Relaxed point defects in Zn5SbO7F (Cm)

Each is one defect in a periodic cell, named by the atoms that it adds and removes. Nearby atoms may have rearranged, and its site needn't be the most stable one. Unless it was free, the lattice is the bulk crystal's, which may come from another functional.

Mn in place of one Zn atom (F6MnO42Sb6Zn29, charge +3, atomic moments summing to 3.9 μB), loosely relaxed in r2SCAN:
84
Lattice="-3.5491 0 -9.8642 -1.7745 9.1174 -4.9321 10.5465 0 0.0346" pbc="T T T"
Zn -1.698 9.06 -14.162
O 5.125 5.974 -12.864
O 2.648 7.534 -12.886
O -2.721 7.803 -12.895
O -0.071 6.049 -12.832
Zn 1.758 6.093 -11.789
Zn -0.929 7.591 -11.809
Sb 4.381 4.538 -11.69
Sb -0.888 4.583 -11.711
Zn 4.308 7.567 -11.742
Sb -3.568 9.108 -11.663
O -1.724 3.134 -10.599
O 3.607 3.067 -10.552
O 0.739 4.698 -10.565
O 3.549 5.999 -10.597
O -1.657 6.061 -10.583
O 0.791 1.351 -10.536
O 6.007 4.405 -10.547
F 0.817 7.603 -10.496
O 6.114 7.74 -10.512
F 6.125 1.544 -10.436
Zn 1.691 3.038 -9.947
Zn -3.565 6.026 -9.914
Zn 6.987 -0.001 -9.652
Zn 1.713 9.115 -9.67
Zn 5.167 3.028 -9.181
Zn -0.107 6.098 -9.207
Zn 3.511 0.027 -8.563
Zn -1.788 3.11 -8.637
Zn 3.512 6.065 -8.619
O 1.636 5.897 -7.968
O -0.817 7.513 -7.966
O 4.31 7.756 -7.959
O 4.426 1.626 -7.938
O 6.912 3.152 -7.933
O 4.523 4.53 -7.892
O -0.75 4.588 -7.905
O 6.974 6.049 -7.87
O 7.081 0.036 -7.763
O 1.583 0.15 -7.833
O -0.809 1.431 -7.844
O 1.587 2.915 -7.846
O 1.765 9.115 -7.789
Zn -1.749 6.103 -6.872
Mn 0.785 1.478 -6.847
Zn 6.09 1.573 -6.791
Zn 3.551 3.034 -6.846
Sb 0.867 4.526 -6.778
Sb 6.165 4.584 -6.756
Zn 0.833 7.537 -6.832
Zn 6.106 7.615 -6.833
Sb 3.489 9.107 -6.752
O -0.042 0.135 -5.734
F 2.414 1.442 -5.652
O 0.128 2.956 -5.704
O 5.317 3.136 -5.65
O 2.499 4.352 -5.657
O 0.053 5.948 -5.658
O 5.152 9.113 -5.656
O 7.865 1.376 -5.59
O 7.795 4.699 -5.616
O 5.396 6.051 -5.628
O 2.584 7.704 -5.629
F 5.256 0.016 -5.535
F 7.912 7.571 -5.506
Zn 3.493 6.018 -4.979
Zn 8.729 3.064 -4.935
Zn 7.147 0.001 -4.205
Zn 1.681 3.035 -4.238
Zn 6.936 6.104 -4.247
Zn 5.284 3.056 -3.662
Zn -0.007 6.072 -3.672
Zn -0.002 0.017 -3.516
O 6.084 1.36 -3.009
O 0.954 1.623 -3.032
O 3.405 3.16 -3.028
O 1.024 4.54 -2.984
O 6.305 4.592 -2.967
O 8.705 0.003 -2.915
O 8.751 3.069 -2.935
Zn 7.878 1.503 -1.893
Zn 2.604 1.564 -1.885
Zn 0.031 3.031 -1.932
F 1.793 0.01 -0.564

Mn in place of one Zn atom (F6MnO42Sb6Zn29, charge +1, atomic moments summing to 3.9 μB), loosely relaxed in r2SCAN:
84
Lattice="-3.5491 0 -9.8642 -1.7745 9.1174 -4.9321 10.5465 0 0.0346" pbc="T T T"
O 5.124 5.973 -12.867
O 2.641 7.518 -12.879
O -2.74 7.769 -12.893
O -0.075 6.055 -12.831
O 5.254 9.111 -12.687
Zn 1.756 6.096 -11.792
Zn -0.941 7.612 -11.811
Sb 4.38 4.538 -11.7
Sb -0.891 4.597 -11.715
Zn 4.297 7.556 -11.741
O -1.73 3.148 -10.613
O 3.611 3.071 -10.566
O 6.008 4.412 -10.559
O 0.737 4.705 -10.566
O 3.549 5.988 -10.587
O -1.661 6.066 -10.588
O 0.791 1.375 -10.537
F 0.839 7.6 -10.473
O 6.11 7.743 -10.521
F 6.139 1.542 -10.435
F 3.514 9.109 -10.441
Zn 1.703 3.053 -9.936
Zn -3.569 6.039 -9.92
Zn 6.993 0.002 -9.637
Zn 1.755 9.087 -9.626
Zn 0.054 0.005 -9.187
Zn 5.157 3.02 -9.184
Zn -0.115 6.1 -9.206
Zn 5.387 9.116 -9.136
Zn -1.803 3.064 -8.641
Zn 3.513 6.062 -8.608
Zn 3.496 0.023 -8.532
O -1.004 1.365 -7.986
O 1.637 5.917 -7.962
O -0.814 7.499 -7.969
O 4.436 1.624 -7.939
O 1.643 2.971 -7.864
O 6.892 3.156 -7.936
O 4.514 4.532 -7.889
O -0.747 4.566 -7.919
O 6.974 6.032 -7.882
O 4.295 7.754 -7.944
O 1.605 0.118 -7.832
O 1.771 9.098 -7.75
Zn -1.753 6.102 -6.893
Sb -1.806 0.01 -6.765
Mn 0.832 1.495 -6.827
Zn 6.079 1.565 -6.8
Zn 3.552 3.017 -6.837
Sb 0.873 4.527 -6.789
Sb 6.154 4.587 -6.763
Zn 0.818 7.536 -6.813
Zn 6.118 7.631 -6.84
Sb 3.497 9.108 -6.723
O -0.074 0.109 -5.736
O 0.129 2.983 -5.704
O 2.499 4.384 -5.651
O 0.044 5.941 -5.664
O 7.847 1.385 -5.596
O 5.328 3.141 -5.643
O 7.792 4.702 -5.628
O 5.39 6.05 -5.633
O 2.574 7.727 -5.588
O 5.145 9.116 -5.638
F 2.667 1.519 -5.497
F 7.92 7.572 -5.501
F -0.006 9.104 -5.534
Zn 3.488 6.036 -4.977
Zn 8.73 3.065 -4.95
Zn 1.694 3.022 -4.252
Zn 6.928 6.111 -4.248
Zn 5.283 3.051 -3.661
Zn -0.007 6.064 -3.676
Zn 0.004 0.007 -3.574
O 6.067 1.353 -3.007
O 0.959 1.623 -3.042
O 8.751 3.086 -2.953
O 3.413 3.169 -3.013
O 1.032 4.542 -2.995
O 6.301 4.585 -2.967
O 8.706 0 -2.93
Zn 0.027 3.019 -1.954
Zn 7.89 1.485 -1.908
Zn 2.592 1.564 -1.892

Mn in place of one Zn atom (F6MnO42Sb6Zn29, charge -1, atomic moments summing to 4 μB), loosely relaxed in r2SCAN:
84
Lattice="-3.5491 0 -9.8642 -1.7745 9.1174 -4.9321 10.5465 0 0.0346" pbc="T T T"
Zn 1.707 9.115 -13.452
O 5.125 5.956 -12.862
O 2.674 7.507 -12.877
O -2.76 7.76 -12.894
O -0.064 6.038 -12.839
Zn 1.751 6.103 -11.801
Zn -0.929 7.635 -11.795
Sb 4.366 4.515 -11.706
Sb -0.88 4.583 -11.728
Zn 4.308 7.557 -11.734
O -1.735 3.145 -10.611
O 3.603 3.052 -10.567
O 5.99 4.367 -10.568
O 0.75 4.701 -10.576
O 3.544 5.971 -10.589
O -1.609 6.06 -10.599
O 0.789 1.39 -10.539
F 0.875 7.58 -10.453
O 6.045 7.765 -10.533
F 6.139 1.535 -10.439
Zn 1.702 3.064 -9.905
Mn -3.557 6.045 -9.916
Zn 6.996 0.001 -9.628
Zn 0.109 0 -9.157
Zn 5.152 3.007 -9.183
Zn -0.097 6.101 -9.199
Zn -1.783 3.056 -8.631
Zn 3.494 6.065 -8.607
Zn -1.793 9.109 -8.539
O -0.981 1.369 -7.974
O 1.627 5.961 -7.953
O -0.829 7.497 -7.964
O 1.644 0.004 -7.876
O 4.444 1.61 -7.948
O 1.699 3.077 -7.899
O 6.898 3.162 -7.935
O 4.522 4.54 -7.902
O -0.757 4.579 -7.922
O 4.293 7.753 -7.949
O 6.915 9.11 -7.856
O 7.035 0.009 -7.752
O 6.976 6.04 -7.827
O 1.763 9.114 -7.761
Zn 0.837 1.486 -6.854
Zn 3.52 3.014 -6.872
Zn -1.742 6.096 -6.868
Zn 6.081 1.565 -6.802
Sb 0.877 4.527 -6.783
Zn 0.81 7.553 -6.816
Zn 6.104 7.634 -6.819
Sb -1.787 0.017 -6.75
Sb 6.146 4.583 -6.745
Sb 3.489 9.113 -6.724
O -0.127 0.002 -5.668
O 5.305 3.129 -5.652
O 0.04 5.977 -5.67
O 7.838 1.404 -5.593
O 0.112 3.06 -5.649
O 2.511 4.405 -5.639
O 7.783 4.703 -5.605
O 5.381 6.051 -5.617
O 2.563 7.725 -5.604
O 5.151 9.116 -5.644
F 5.27 0.003 -5.507
F 2.64 1.538 -5.523
F 7.917 7.577 -5.498
Zn -1.793 3.071 -4.99
Zn 3.475 6.045 -4.976
Zn 3.497 0.004 -4.708
Zn 1.658 3.01 -4.27
Zn 7.154 0.012 -4.205
Zn 6.933 6.105 -4.246
Zn 5.267 3.041 -3.676
Zn -0.005 6.068 -3.69
O 6.065 1.357 -3.016
O 0.948 1.605 -3.036
O 3.401 3.145 -3.03
O 8.74 3.067 -2.956
O 1.022 4.54 -2.986
O 6.285 4.575 -2.976
Zn 0.022 3.005 -1.967
Zn 7.885 1.48 -1.904
Zn 2.584 1.562 -1.884
F 1.772 0 -0.593

Mn in place of one Zn atom (F6MnO42Sb6Zn29, atomic moments summing to 4.7 μB), loosely relaxed in r2SCAN:
84
Lattice="-3.5491 0 -9.8642 -1.7745 9.1174 -4.9321 10.5465 0 0.0346" pbc="T T T"
Zn 1.703 9.116 -13.45
O 5.127 5.952 -12.861
O 2.673 7.507 -12.877
O -2.765 7.764 -12.896
O -0.064 6.035 -12.841
Zn 1.753 6.104 -11.801
Zn -0.932 7.636 -11.794
Sb 4.365 4.519 -11.705
Sb -0.878 4.585 -11.727
Zn 4.307 7.556 -11.736
O -1.728 3.15 -10.609
O 3.605 3.054 -10.571
O 5.989 4.363 -10.571
O 0.75 4.698 -10.581
O 3.547 5.968 -10.586
O -1.605 6.059 -10.603
O 0.792 1.384 -10.543
O 6.045 7.77 -10.537
F 6.142 1.534 -10.435
F 0.878 7.581 -10.448
Zn 1.705 3.063 -9.908
Mn -3.559 6.046 -9.92
Zn 6.998 0.002 -9.628
Zn 0.109 0 -9.157
Zn 5.152 3.007 -9.181
Zn -0.097 6.1 -9.2
Zn -1.783 3.06 -8.629
Zn 3.495 6.06 -8.606
Zn -1.797 9.109 -8.537
O -0.986 1.367 -7.975
O -0.829 7.497 -7.964
O 1.64 0.004 -7.873
O 4.442 1.611 -7.948
O 1.697 3.078 -7.902
O 6.9 3.166 -7.932
O 4.526 4.541 -7.897
O -0.751 4.578 -7.917
O 1.627 5.956 -7.949
O 4.286 7.754 -7.947
O 6.911 9.109 -7.852
O 7.036 0.011 -7.754
O 6.975 6.041 -7.826
O 1.765 9.114 -7.762
Zn 0.835 1.488 -6.854
Zn 3.521 3.015 -6.873
Zn -1.743 6.095 -6.868
Sb -1.791 0.017 -6.752
Zn 6.081 1.566 -6.803
Sb 0.881 4.524 -6.784
Zn 0.809 7.552 -6.817
Zn 6.102 7.632 -6.818
Sb 6.148 4.583 -6.75
Sb 3.486 9.113 -6.728
O -0.136 0.005 -5.671
O 0.113 3.065 -5.651
O 5.31 3.136 -5.65
O 0.047 5.97 -5.669
O 7.839 1.403 -5.596
O 2.51 4.407 -5.641
O 7.779 4.701 -5.606
O 5.382 6.045 -5.617
O 2.567 7.728 -5.608
O 5.14 9.114 -5.648
F 5.267 0.005 -5.511
F 2.644 1.538 -5.518
F 7.919 7.577 -5.492
F -0.002 9.116 -5.527
Zn -1.794 3.071 -4.99
Zn 3.476 6.046 -4.977
Zn 3.5 0.004 -4.707
Zn 1.658 3.011 -4.27
Zn 7.154 0.011 -4.206
Zn 6.935 6.104 -4.244
Zn 5.268 3.044 -3.674
Zn -0.003 6.064 -3.686
O 6.059 1.354 -3.016
O 0.95 1.605 -3.037
O 3.402 3.149 -3.027
O 8.736 3.07 -2.956
O 1.028 4.54 -2.983
O 6.288 4.574 -2.974
Zn 0.022 3.003 -1.969
Zn 7.882 1.479 -1.905
Zn 2.584 1.562 -1.884

Mn in place of one Zn atom (F6MnO42Sb6Zn29, charge +2, atomic moments summing to 2.9 μB), loosely relaxed in r2SCAN:
84
Lattice="-3.5491 0 -9.8642 -1.7745 9.1174 -4.9321 10.5465 0 0.0346" pbc="T T T"
Zn 5.211 9.115 -14.584
Zn -1.699 9.058 -14.163
O 5.125 5.987 -12.858
O 2.646 7.534 -12.879
O -2.725 7.805 -12.895
O -0.073 6.052 -12.837
Zn 1.76 6.096 -11.793
Zn -0.93 7.589 -11.813
Sb 4.378 4.541 -11.694
Sb -0.888 4.591 -11.712
Zn 4.297 7.57 -11.747
Sb -3.57 9.106 -11.661
O -1.719 3.142 -10.595
O 3.603 3.077 -10.557
O 6.005 4.411 -10.55
O 0.737 4.699 -10.564
O 3.549 6.001 -10.593
O -1.66 6.067 -10.587
O 0.783 1.352 -10.535
F 0.815 7.61 -10.494
O 6.112 7.739 -10.515
F 6.133 1.543 -10.43
Zn 1.698 3.038 -9.952
Zn 6.977 6.024 -9.876
Zn 5.158 3.022 -9.185
Zn -0.11 6.097 -9.205
Zn 3.516 0.03 -8.555
Zn -1.793 3.114 -8.635
Zn 3.519 6.06 -8.619
O 1.644 5.886 -7.964
O -0.807 7.499 -7.962
O 4.301 7.754 -7.96
O 4.422 1.631 -7.929
O 6.914 3.142 -7.928
O 4.524 4.531 -7.89
O -0.741 4.577 -7.906
O 6.983 6.028 -7.879
O 7.087 0.037 -7.767
O 1.575 0.149 -7.832
O -0.811 1.43 -7.846
O 1.586 2.911 -7.847
O 1.769 9.112 -7.786
Zn -1.752 6.104 -6.879
Mn 0.782 1.479 -6.846
Zn 6.08 1.57 -6.799
Zn 3.555 3.035 -6.847
Sb 0.868 4.523 -6.775
Sb 6.164 4.585 -6.76
Zn 0.833 7.53 -6.839
Zn 6.115 7.627 -6.841
Sb 3.497 9.108 -6.75
O -0.042 0.134 -5.74
F 2.412 1.436 -5.652
O 0.126 2.954 -5.707
O 2.501 4.349 -5.655
O 0.056 5.94 -5.651
O 7.864 1.374 -5.595
O 5.32 3.135 -5.646
O 7.797 4.693 -5.62
O 5.397 6.046 -5.633
O 2.577 7.701 -5.631
O 5.132 9.114 -5.642
F 5.259 0.018 -5.528
F 7.921 7.569 -5.501
Zn 3.505 6.02 -4.986
Zn 8.722 3.061 -4.93
Zn 3.491 -0.001 -4.734
Zn 7.156 0.002 -4.194
Zn 1.678 3.037 -4.234
Zn 6.929 6.112 -4.247
Zn 5.286 3.061 -3.66
Zn -0.014 6.067 -3.665
Zn 0.007 0.014 -3.51
O 6.072 1.362 -3.011
O 0.963 1.633 -3.031
O 3.407 3.166 -3.023
O 1.031 4.55 -2.984
O 6.302 4.593 -2.966
O 8.704 0.002 -2.925
O 8.755 3.091 -2.943
Zn 7.885 1.492 -1.902
Zn 2.597 1.564 -1.889
Zn 0.026 3.028 -1.938
F 1.793 0.008 -0.56
